Relaxed structures from a DFT study of the reaction C2H5* → H* + C2H4(g) (β-hydride elimination; the group's β H atom goes to a surface Ge atom that is two bonds from its site) at the two atoms of one dimer (Ge-C2H5 and Ge-H) on otherwise clean Si(001)-2×1, with its top layer of Ge

They can include metastable forms and reference structures, such as a clean host or a free molecule. Learned potentials proposed many of the starting structures, and made any amorphous part.

A slab (C2Ge16H38Si96), relaxed in r2SCAN+rVV10 with the first 64 atoms held:
152
Lattice="15.3748 0 0 0 15.3748 0 0 0 25" pbc="T T F"
H 1.922 0.789 6
H 5.766 0.789 6
H 9.609 0.789 6
H 13.453 0.789 6
H 1.922 3.055 6
H 5.766 3.055 6
H 9.609 3.055 6
H 13.453 3.055 6
H 1.922 4.633 6
H 5.766 4.633 6
H 9.609 4.633 6
H 13.453 4.633 6
H 1.922 6.899 6
H 5.766 6.899 6
H 9.609 6.899 6
H 13.453 6.899 6
H 1.922 8.476 6
H 5.766 8.476 6
H 9.609 8.476 6
H 13.453 8.476 6
H 1.922 10.742 6
H 5.766 10.742 6
H 9.609 10.742 6
H 13.453 10.742 6
H 1.922 12.32 6
H 5.766 12.32 6
H 9.609 12.32 6
H 13.453 12.32 6
H 1.922 14.586 6
H 5.766 14.586 6
H 9.609 14.586 6
H 13.453 14.586 6
Si 1.922 1.922 6.968
Si 5.766 1.922 6.968
Si 9.609 1.922 6.968
Si 13.453 1.922 6.968
Si 1.922 5.766 6.968
Si 5.766 5.766 6.968
Si 9.609 5.766 6.968
Si 13.453 5.766 6.968
Si 1.922 9.609 6.968
Si 5.766 9.609 6.968
Si 9.609 9.609 6.968
Si 13.453 9.609 6.968
Si 1.922 13.453 6.968
Si 5.766 13.453 6.968
Si 9.609 13.453 6.968
Si 13.453 13.453 6.968
Si 0 1.922 8.327
Si 3.844 1.922 8.327
Si 7.687 1.922 8.327
Si 11.531 1.922 8.327
Si 0 5.766 8.327
Si 3.844 5.766 8.327
Si 7.687 5.766 8.327
Si 11.531 5.766 8.327
Si 0 9.609 8.327
Si 3.844 9.609 8.327
Si 7.687 9.609 8.327
Si 11.531 9.609 8.327
Si 0 13.453 8.327
Si 3.844 13.453 8.327
Si 7.687 13.453 8.327
Si 11.531 13.453 8.327
Si 3.895 0 9.684
Si 7.676 0 9.686
Si 11.581 0 9.687
Si 15.36 0 9.687
Si 3.863 3.845 9.686
Si 7.636 3.843 9.686
Si 11.541 3.84 9.679
Si 15.329 3.841 9.68
Si 3.897 7.687 9.688
Si 7.665 7.687 9.681
Si 11.573 7.687 9.682
Si 15.363 7.687 9.685
Si 3.863 11.53 9.686
Si 7.636 11.532 9.686
Si 11.541 11.534 9.679
Si 15.329 11.534 9.68
Si 1.945 0 10.964
Si 9.634 0 10.972
Si 1.902 3.844 10.962
Si 9.588 3.844 10.963
Si 1.947 7.687 10.967
Si 9.622 7.687 10.958
Si 1.901 11.531 10.962
Si 9.588 11.53 10.963
Si 5.791 0 11.12
Si 13.474 0 11.125
Si 13.429 3.831 11.102
Si 5.744 3.853 11.129
Si 5.789 7.688 11.13
Si 13.47 7.687 11.11
Si 5.744 11.522 11.129
Si 13.429 11.544 11.102
Si 1.923 1.923 12.299
Si 9.602 1.925 12.307
Si 1.923 5.763 12.302
Si 9.567 5.764 12.284
Si 1.922 9.612 12.302
Si 9.567 9.61 12.284
Si 9.602 13.449 12.306
Si 1.922 13.453 12.299
Si 5.763 1.923 12.514
Si 13.449 1.924 12.52
Si 5.784 5.769 12.538
Si 13.464 5.751 12.487
Si 5.784 9.606 12.537
Si 13.463 9.624 12.486
Si 5.763 13.452 12.515
Si 13.449 13.451 12.52
Si 11.454 5.789 13.724
Si 11.453 9.587 13.724
Si 3.77 1.796 13.794
Si 11.452 1.788 13.803
Si 7.752 2.049 13.801
Si 0.074 2.051 13.792
Si 0.065 5.619 13.783
Si 7.789 5.698 13.814
Si 3.772 5.899 13.796
Si 3.771 9.478 13.796
Si 7.789 9.675 13.814
Si 0.063 9.753 13.782
Si 0.073 13.322 13.792
Si 7.753 13.324 13.8
Si 3.769 13.582 13.794
Si 11.452 13.589 13.803
Ge 0.936 -0.001 14.6
Ge 8.613 -0.001 14.608
Ge 2.912 3.848 14.605
Ge 10.528 3.801 14.628
Ge 0.891 7.686 14.566
Ge 2.912 11.529 14.604
Ge 10.527 11.576 14.629
Ge 8.333 7.687 15.041
Ge 10.816 7.688 15.009
Ge 3.317 0.001 15.407
Ge 10.998 0.001 15.41
Ge 0.528 3.841 15.409
Ge 8.157 3.858 15.402
Ge 3.247 7.689 15.391
Ge 0.525 11.531 15.407
Ge 8.153 11.516 15.403
H 11.435 7.689 16.415
H 5.87 6.808 16.723
H 5.873 8.571 16.724
C 7.841 7.686 16.954
C 6.338 7.689 17.171
H 8.309 6.802 17.396
H 8.312 8.566 17.399
H 6.084 7.688 18.235

A slab (C2Ge16H38Si96), relaxed in r2SCAN+rVV10 with the first 64 atoms held:
152
Lattice="15.3748 0 0 0 15.3748 0 0 0 25" pbc="T T F"
H 1.922 0.789 6
H 5.766 0.789 6
H 9.609 0.789 6
H 13.453 0.789 6
H 1.922 3.055 6
H 5.766 3.055 6
H 9.609 3.055 6
H 13.453 3.055 6
H 1.922 4.633 6
H 5.766 4.633 6
H 9.609 4.633 6
H 13.453 4.633 6
H 1.922 6.899 6
H 5.766 6.899 6
H 9.609 6.899 6
H 13.453 6.899 6
H 1.922 8.476 6
H 5.766 8.476 6
H 9.609 8.476 6
H 13.453 8.476 6
H 1.922 10.742 6
H 5.766 10.742 6
H 9.609 10.742 6
H 13.453 10.742 6
H 1.922 12.32 6
H 5.766 12.32 6
H 9.609 12.32 6
H 13.453 12.32 6
H 1.922 14.586 6
H 5.766 14.586 6
H 9.609 14.586 6
H 13.453 14.586 6
Si 1.922 1.922 6.968
Si 5.766 1.922 6.968
Si 9.609 1.922 6.968
Si 13.453 1.922 6.968
Si 1.922 5.766 6.968
Si 5.766 5.766 6.968
Si 9.609 5.766 6.968
Si 13.453 5.766 6.968
Si 1.922 9.609 6.968
Si 5.766 9.609 6.968
Si 9.609 9.609 6.968
Si 13.453 9.609 6.968
Si 1.922 13.453 6.968
Si 5.766 13.453 6.968
Si 9.609 13.453 6.968
Si 13.453 13.453 6.968
Si 0 1.922 8.327
Si 3.844 1.922 8.327
Si 7.687 1.922 8.327
Si 11.531 1.922 8.327
Si 0 5.766 8.327
Si 3.844 5.766 8.327
Si 7.687 5.766 8.327
Si 11.531 5.766 8.327
Si 0 9.609 8.327
Si 3.844 9.609 8.327
Si 7.687 9.609 8.327
Si 11.531 9.609 8.327
Si 0 13.453 8.327
Si 3.844 13.453 8.327
Si 7.687 13.453 8.327
Si 11.531 13.453 8.327
Si 3.859 0 9.686
Si 7.637 0 9.686
Si 11.543 0 9.687
Si 15.324 0 9.685
Si 3.891 3.842 9.682
Si 7.674 3.841 9.681
Si 11.58 3.842 9.685
Si 15.357 3.843 9.684
Si 3.857 7.688 9.685
Si 7.644 7.687 9.682
Si 11.552 7.687 9.681
Si 15.321 7.687 9.685
Si 3.892 11.532 9.682
Si 7.674 11.534 9.681
Si 11.58 11.532 9.685
Si 15.357 11.531 9.684
Si 1.9 0 10.964
Si 9.584 0 10.971
Si 1.942 3.843 10.962
Si 9.627 3.844 10.963
Si 1.898 7.688 10.963
Si 9.595 7.687 10.957
Si 1.942 11.532 10.962
Si 9.628 11.531 10.963
Si 5.744 0 11.124
Si 13.429 -0.001 11.121
Si 5.789 3.838 11.112
Si 13.475 3.847 11.123
Si 5.749 7.687 11.113
Si 13.431 7.687 11.127
Si 5.789 11.537 11.112
Si 13.475 11.527 11.123
Si 1.923 1.923 12.301
Si 9.615 1.925 12.306
Si 1.919 5.764 12.297
Si 9.649 5.764 12.283
Si 1.92 9.611 12.298
Si 9.649 9.61 12.282
Si 1.924 13.453 12.3
Si 9.615 13.45 12.308
Si 5.769 1.924 12.52
Si 13.456 1.922 12.516
Si 5.757 5.761 12.501
Si 13.44 5.762 12.526
Si 5.757 9.614 12.501
Si 13.44 9.611 12.526
Si 5.77 13.451 12.52
Si 13.456 13.451 12.515
Si 7.775 5.807 13.741
Si 7.775 9.569 13.74
Si 0.076 1.792 13.795
Si 7.765 1.787 13.803
Si 11.465 2.049 13.8
Si 3.772 2.054 13.794
Si 3.767 5.637 13.786
Si 11.437 5.684 13.798
Si 0.07 5.892 13.789
Si 0.07 9.477 13.791
Si 3.768 9.741 13.787
Si 11.437 9.69 13.797
Si 3.773 13.324 13.793
Si 11.466 13.325 13.801
Si 0.077 13.577 13.793
Si 7.764 13.588 13.804
Ge 2.91 0.002 14.603
Ge 10.604 -0.001 14.607
Ge 0.935 3.844 14.605
Ge 8.688 3.803 14.623
Ge 2.91 7.689 14.598
Ge 0.936 11.524 14.604
Ge 8.687 11.572 14.624
Ge 10.932 7.687 14.995
Ge 8.442 7.688 15.066
Ge 8.219 0 15.412
Ge 3.32 3.848 15.406
Ge 11.062 3.86 15.399
Ge 0.528 7.684 15.403
Ge 3.322 11.53 15.406
Ge 11.061 11.513 15.399
Ge 0.529 15.372 15.406
H 5.715 6.801 16.271
H 5.713 8.568 16.271
H 11.444 7.688 16.446
C 6.091 7.685 16.796
C 7.612 7.687 16.859
H 7.992 6.806 17.382
H 7.99 8.568 17.382
H 5.652 7.685 17.797

A slab (Ge16H34Si96), relaxed in r2SCAN+rVV10 with the first 64 atoms held:
146
Lattice="15.3748 0 0 0 15.3748 0 0 0 25" pbc="T T F"
H 1.922 0.789 6
H 5.766 0.789 6
H 9.609 0.789 6
H 13.453 0.789 6
H 1.922 3.055 6
H 5.766 3.055 6
H 9.609 3.055 6
H 13.453 3.055 6
H 1.922 4.633 6
H 5.766 4.633 6
H 9.609 4.633 6
H 13.453 4.633 6
H 1.922 6.899 6
H 5.766 6.899 6
H 9.609 6.899 6
H 13.453 6.899 6
H 1.922 8.476 6
H 5.766 8.476 6
H 9.609 8.476 6
H 13.453 8.476 6
H 1.922 10.742 6
H 5.766 10.742 6
H 9.609 10.742 6
H 13.453 10.742 6
H 1.922 12.32 6
H 5.766 12.32 6
H 9.609 12.32 6
H 13.453 12.32 6
H 1.922 14.586 6
H 5.766 14.586 6
H 9.609 14.586 6
H 13.453 14.586 6
Si 1.922 1.922 6.968
Si 5.766 1.922 6.968
Si 9.609 1.922 6.968
Si 13.453 1.922 6.968
Si 1.922 5.766 6.968
Si 5.766 5.766 6.968
Si 9.609 5.766 6.968
Si 13.453 5.766 6.968
Si 1.922 9.609 6.968
Si 5.766 9.609 6.968
Si 9.609 9.609 6.968
Si 13.453 9.609 6.968
Si 1.922 13.453 6.968
Si 5.766 13.453 6.968
Si 9.609 13.453 6.968
Si 13.453 13.453 6.968
Si 0 1.922 8.327
Si 3.844 1.922 8.327
Si 7.687 1.922 8.327
Si 11.531 1.922 8.327
Si 0 5.766 8.327
Si 3.844 5.766 8.327
Si 7.687 5.766 8.327
Si 11.531 5.766 8.327
Si 0 9.609 8.327
Si 3.844 9.609 8.327
Si 7.687 9.609 8.327
Si 11.531 9.609 8.327
Si 0 13.453 8.327
Si 3.844 13.453 8.327
Si 7.687 13.453 8.327
Si 11.531 13.453 8.327
Si 3.864 -0.001 9.691
Si 7.643 0.001 9.691
Si 11.541 0.004 9.689
Si 15.323 0 9.685
Si 3.884 3.84 9.676
Si 7.67 3.843 9.678
Si 11.579 3.846 9.685
Si 15.357 3.843 9.681
Si 3.86 7.688 9.682
Si 7.653 7.688 9.684
Si 11.562 7.687 9.675
Si 15.327 7.688 9.684
Si 3.887 11.534 9.68
Si 7.67 11.531 9.684
Si 11.572 11.525 9.693
Si 15.356 11.532 9.684
Si 1.939 3.84 10.961
Si 9.621 3.84 10.963
Si 1.903 7.689 10.964
Si 9.613 7.704 10.955
Si 1.941 11.535 10.962
Si 9.614 11.541 10.98
Si 1.9 15.372 10.964
Si 9.589 15.369 10.982
Si 5.779 3.823 11.099
Si 13.477 3.84 11.118
Si 5.754 7.693 11.107
Si 13.437 7.693 11.123
Si 13.475 11.535 11.121
Si 5.779 11.55 11.11
Si 5.751 15.362 11.132
Si 13.428 15.37 11.12
Si 1.922 1.921 12.298
Si 9.618 1.93 12.317
Si 1.923 5.763 12.293
Si 9.683 5.78 12.273
Si 1.921 9.612 12.299
Si 9.662 9.601 12.31
Si 1.923 13.453 12.306
Si 9.596 13.458 12.323
Si 5.765 1.919 12.519
Si 13.454 1.918 12.515
Si 5.723 5.752 12.469
Si 13.463 5.759 12.507
Si 5.743 9.62 12.49
Si 13.443 9.619 12.519
Si 5.795 13.448 12.545
Si 13.437 13.454 12.52
Si 7.738 5.712 13.699
Si 7.745 9.735 13.741
Si 0.074 1.787 13.793
Si 7.753 1.758 13.813
Si 3.767 2.045 13.792
Si 11.466 2.027 13.805
Si 3.762 5.628 13.794
Si 11.476 5.655 13.791
Si 0.079 5.89 13.785
Si 0.07 9.485 13.784
Si 3.767 9.751 13.793
Si 11.461 9.757 13.812
Si 3.78 13.319 13.793
Si 11.451 13.29 13.808
Si 7.803 13.5 13.818
Si 0.066 13.579 13.789
Ge 0.934 3.838 14.601
Ge 8.732 3.752 14.626
Ge 2.917 7.692 14.592
Ge 8.581 7.714 14.585
Ge 0.929 11.532 14.606
Ge 10.592 15.345 14.601
Ge 2.91 15.365 14.603
Ge 11.047 7.696 14.953
Ge 8.49 11.576 15.078
Ge 3.318 3.835 15.41
Ge 11.101 3.849 15.41
Ge 0.535 7.688 15.392
Ge 3.314 11.537 15.413
Ge 8.214 15.335 15.385
Ge 0.527 15.369 15.404
Ge 11.031 11.524 15.451
H 7.722 11.489 16.413
H 11.289 7.672 16.47

A slab (Ge16H36Si96), relaxed in r2SCAN+rVV10 with the first 64 atoms held:
148
Lattice="15.3748 0 0 0 15.3748 0 0 0 25" pbc="T T F"
H 1.922 0.789 6
H 5.766 0.789 6
H 9.609 0.789 6
H 13.453 0.789 6
H 1.922 3.055 6
H 5.766 3.055 6
H 9.609 3.055 6
H 13.453 3.055 6
H 1.922 4.633 6
H 5.766 4.633 6
H 9.609 4.633 6
H 13.453 4.633 6
H 1.922 6.899 6
H 5.766 6.899 6
H 9.609 6.899 6
H 13.453 6.899 6
H 1.922 8.476 6
H 5.766 8.476 6
H 9.609 8.476 6
H 13.453 8.476 6
H 1.922 10.742 6
H 5.766 10.742 6
H 9.609 10.742 6
H 13.453 10.742 6
H 1.922 12.32 6
H 5.766 12.32 6
H 9.609 12.32 6
H 13.453 12.32 6
H 1.922 14.586 6
H 5.766 14.586 6
H 9.609 14.586 6
H 13.453 14.586 6
Si 1.922 1.922 6.968
Si 5.766 1.922 6.968
Si 9.609 1.922 6.968
Si 13.453 1.922 6.968
Si 1.922 5.766 6.968
Si 5.766 5.766 6.968
Si 9.609 5.766 6.968
Si 13.453 5.766 6.968
Si 1.922 9.609 6.968
Si 5.766 9.609 6.968
Si 9.609 9.609 6.968
Si 13.453 9.609 6.968
Si 1.922 13.453 6.968
Si 5.766 13.453 6.968
Si 9.609 13.453 6.968
Si 13.453 13.453 6.968
Si 0 1.922 8.327
Si 3.844 1.922 8.327
Si 7.687 1.922 8.327
Si 11.531 1.922 8.327
Si 0 5.766 8.327
Si 3.844 5.766 8.327
Si 7.687 5.766 8.327
Si 11.531 5.766 8.327
Si 0 9.609 8.327
Si 3.844 9.609 8.327
Si 7.687 9.609 8.327
Si 11.531 9.609 8.327
Si 0 13.453 8.327
Si 3.844 13.453 8.327
Si 7.687 13.453 8.327
Si 11.531 13.453 8.327
Si 3.863 0 9.687
Si 7.639 0.001 9.686
Si 11.545 0.003 9.682
Si 15.329 0.002 9.682
Si 3.89 3.842 9.682
Si 7.674 3.841 9.681
Si 11.58 3.842 9.686
Si 15.356 3.844 9.687
Si 3.861 7.688 9.686
Si 7.646 7.687 9.684
Si 11.552 7.686 9.68
Si 15.326 7.687 9.684
Si 3.892 11.532 9.684
Si 7.667 11.532 9.679
Si 11.573 11.531 9.684
Si 15.358 11.531 9.687
Si 1.903 0 10.963
Si 9.59 0.001 10.967
Si 1.942 3.844 10.964
Si 9.628 3.842 10.964
Si 1.901 7.688 10.965
Si 9.599 7.691 10.96
Si 1.943 11.533 10.965
Si 9.62 11.528 10.959
Si 13.432 0.008 11.112
Si 5.788 3.836 11.111
Si 13.472 3.848 11.128
Si 5.751 7.691 11.118
Si 13.433 7.682 11.12
Si 5.786 11.536 11.119
Si 13.467 11.528 11.119
Si 5.747 15.37 11.127
Si 1.922 1.922 12.299
Si 9.612 1.923 12.312
Si 1.92 5.766 12.301
Si 9.646 5.764 12.28
Si 1.922 9.611 12.302
Si 9.61 9.61 12.283
Si 1.924 13.455 12.302
Si 9.576 13.453 12.281
Si 5.767 1.922 12.519
Si 13.454 1.921 12.521
Si 5.753 5.759 12.499
Si 13.438 5.766 12.53
Si 5.766 9.612 12.515
Si 13.453 9.607 12.515
Si 5.781 13.452 12.529
Si 13.466 13.46 12.501
Si 7.771 5.792 13.734
Si 11.448 13.429 13.737
Si 0.076 1.792 13.794
Si 7.758 1.784 13.81
Si 3.769 2.049 13.792
Si 11.463 2.061 13.812
Si 3.769 5.634 13.794
Si 11.43 5.681 13.798
Si 0.069 5.893 13.792
Si 0.072 9.477 13.794
Si 7.785 9.611 13.757
Si 11.434 9.608 13.757
Si 3.772 9.741 13.793
Si 3.777 13.321 13.792
Si 7.79 13.536 13.797
Si 0.076 13.583 13.795
Ge 10.535 0.049 14.63
Ge 0.934 3.845 14.604
Ge 8.682 3.797 14.631
Ge 2.913 7.688 14.601
Ge 0.931 11.528 14.604
Ge 2.913 15.37 14.604
Ge 8.399 7.691 15.033
Ge 10.889 7.661 15.015
Ge 10.821 11.529 15.036
Ge 8.329 11.558 15.018
Ge 0.529 0 15.409
Ge 3.318 3.841 15.407
Ge 11.06 3.868 15.408
Ge 0.53 7.683 15.405
Ge 3.314 11.533 15.407
Ge 8.16 15.35 15.403
H 7.81 7.659 16.45
H 11.422 7.69 16.455
H 7.796 11.53 16.457
H 11.408 11.56 16.453

A slab (Ge16H34Si96), relaxed in r2SCAN+rVV10 with the first 64 atoms held:
146
Lattice="15.3748 0 0 0 15.3748 0 0 0 25" pbc="T T F"
H 1.922 0.789 6
H 5.766 0.789 6
H 9.609 0.789 6
H 13.453 0.789 6
H 1.922 3.055 6
H 5.766 3.055 6
H 9.609 3.055 6
H 13.453 3.055 6
H 1.922 4.633 6
H 5.766 4.633 6
H 9.609 4.633 6
H 13.453 4.633 6
H 1.922 6.899 6
H 5.766 6.899 6
H 9.609 6.899 6
H 13.453 6.899 6
H 1.922 8.476 6
H 5.766 8.476 6
H 9.609 8.476 6
H 13.453 8.476 6
H 1.922 10.742 6
H 5.766 10.742 6
H 9.609 10.742 6
H 13.453 10.742 6
H 1.922 12.32 6
H 5.766 12.32 6
H 9.609 12.32 6
H 13.453 12.32 6
H 1.922 14.586 6
H 5.766 14.586 6
H 9.609 14.586 6
H 13.453 14.586 6
Si 1.922 1.922 6.968
Si 5.766 1.922 6.968
Si 9.609 1.922 6.968
Si 13.453 1.922 6.968
Si 1.922 5.766 6.968
Si 5.766 5.766 6.968
Si 9.609 5.766 6.968
Si 13.453 5.766 6.968
Si 1.922 9.609 6.968
Si 5.766 9.609 6.968
Si 9.609 9.609 6.968
Si 13.453 9.609 6.968
Si 1.922 13.453 6.968
Si 5.766 13.453 6.968
Si 9.609 13.453 6.968
Si 13.453 13.453 6.968
Si 0 1.922 8.327
Si 3.844 1.922 8.327
Si 7.687 1.922 8.327
Si 11.531 1.922 8.327
Si 0 5.766 8.327
Si 3.844 5.766 8.327
Si 7.687 5.766 8.327
Si 11.531 5.766 8.327
Si 0 9.609 8.327
Si 3.844 9.609 8.327
Si 7.687 9.609 8.327
Si 11.531 9.609 8.327
Si 0 13.453 8.327
Si 3.844 13.453 8.327
Si 7.687 13.453 8.327
Si 11.531 13.453 8.327
Si 3.862 0 9.686
Si 7.64 0.001 9.686
Si 11.544 0.002 9.682
Si 15.328 0.001 9.681
Si 3.89 3.842 9.681
Si 7.675 3.841 9.682
Si 11.578 3.843 9.686
Si 15.357 3.844 9.686
Si 3.859 7.687 9.684
Si 7.647 7.688 9.686
Si 11.548 7.687 9.682
Si 15.326 7.686 9.683
Si 3.892 11.532 9.683
Si 7.67 11.532 9.682
Si 11.572 11.53 9.686
Si 15.359 11.531 9.684
Si 1.902 0.001 10.963
Si 9.592 0.001 10.968
Si 1.942 3.844 10.963
Si 9.627 3.844 10.968
Si 1.9 7.687 10.964
Si 9.598 7.688 10.97
Si 1.943 11.532 10.964
Si 9.621 11.531 10.969
Si 13.431 0.009 11.11
Si 5.787 3.835 11.11
Si 13.473 3.846 11.124
Si 5.748 7.688 11.115
Si 13.432 7.68 11.119
Si 5.786 11.538 11.118
Si 13.47 11.53 11.114
Si 5.746 15.372 11.124
Si 1.922 1.922 12.299
Si 9.61 1.923 12.31
Si 1.92 5.765 12.3
Si 9.648 5.765 12.294
Si 1.922 9.61 12.299
Si 9.609 9.61 12.297
Si 1.924 13.454 12.3
Si 9.57 13.454 12.294
Si 5.767 1.922 12.519
Si 13.452 1.921 12.518
Si 5.748 5.758 12.497
Si 13.44 5.762 12.527
Si 5.756 9.609 12.507
Si 13.463 9.61 12.507
Si 5.778 13.456 12.527
Si 13.471 13.46 12.497
Si 7.758 5.791 13.743
Si 11.461 13.428 13.743
Si 0.074 1.792 13.792
Si 7.758 1.782 13.806
Si 3.769 2.051 13.792
Si 11.461 2.061 13.806
Si 3.766 5.633 13.794
Si 11.44 5.667 13.8
Si 0.069 5.893 13.79
Si 0.075 9.476 13.792
Si 7.764 9.609 13.758
Si 11.455 9.607 13.757
Si 3.769 9.741 13.792
Si 3.775 13.324 13.79
Si 0.078 13.584 13.794
Si 7.778 13.552 13.8
Ge 10.541 0.047 14.63
Ge 0.933 3.844 14.603
Ge 8.679 3.796 14.627
Ge 2.911 7.688 14.601
Ge 0.932 11.529 14.601
Ge 2.911 15.373 14.603
Ge 8.416 7.69 15.025
Ge 10.922 7.654 15.011
Ge 10.799 11.528 15.017
Ge 8.293 11.564 15.01
Ge 0.528 0.002 15.408
Ge 3.316 3.841 15.408
Ge 11.056 3.861 15.41
Ge 0.528 7.683 15.404
Ge 3.315 11.534 15.404
Ge 8.163 15.358 15.409
H 11.446 7.687 16.454
H 7.773 11.532 16.455
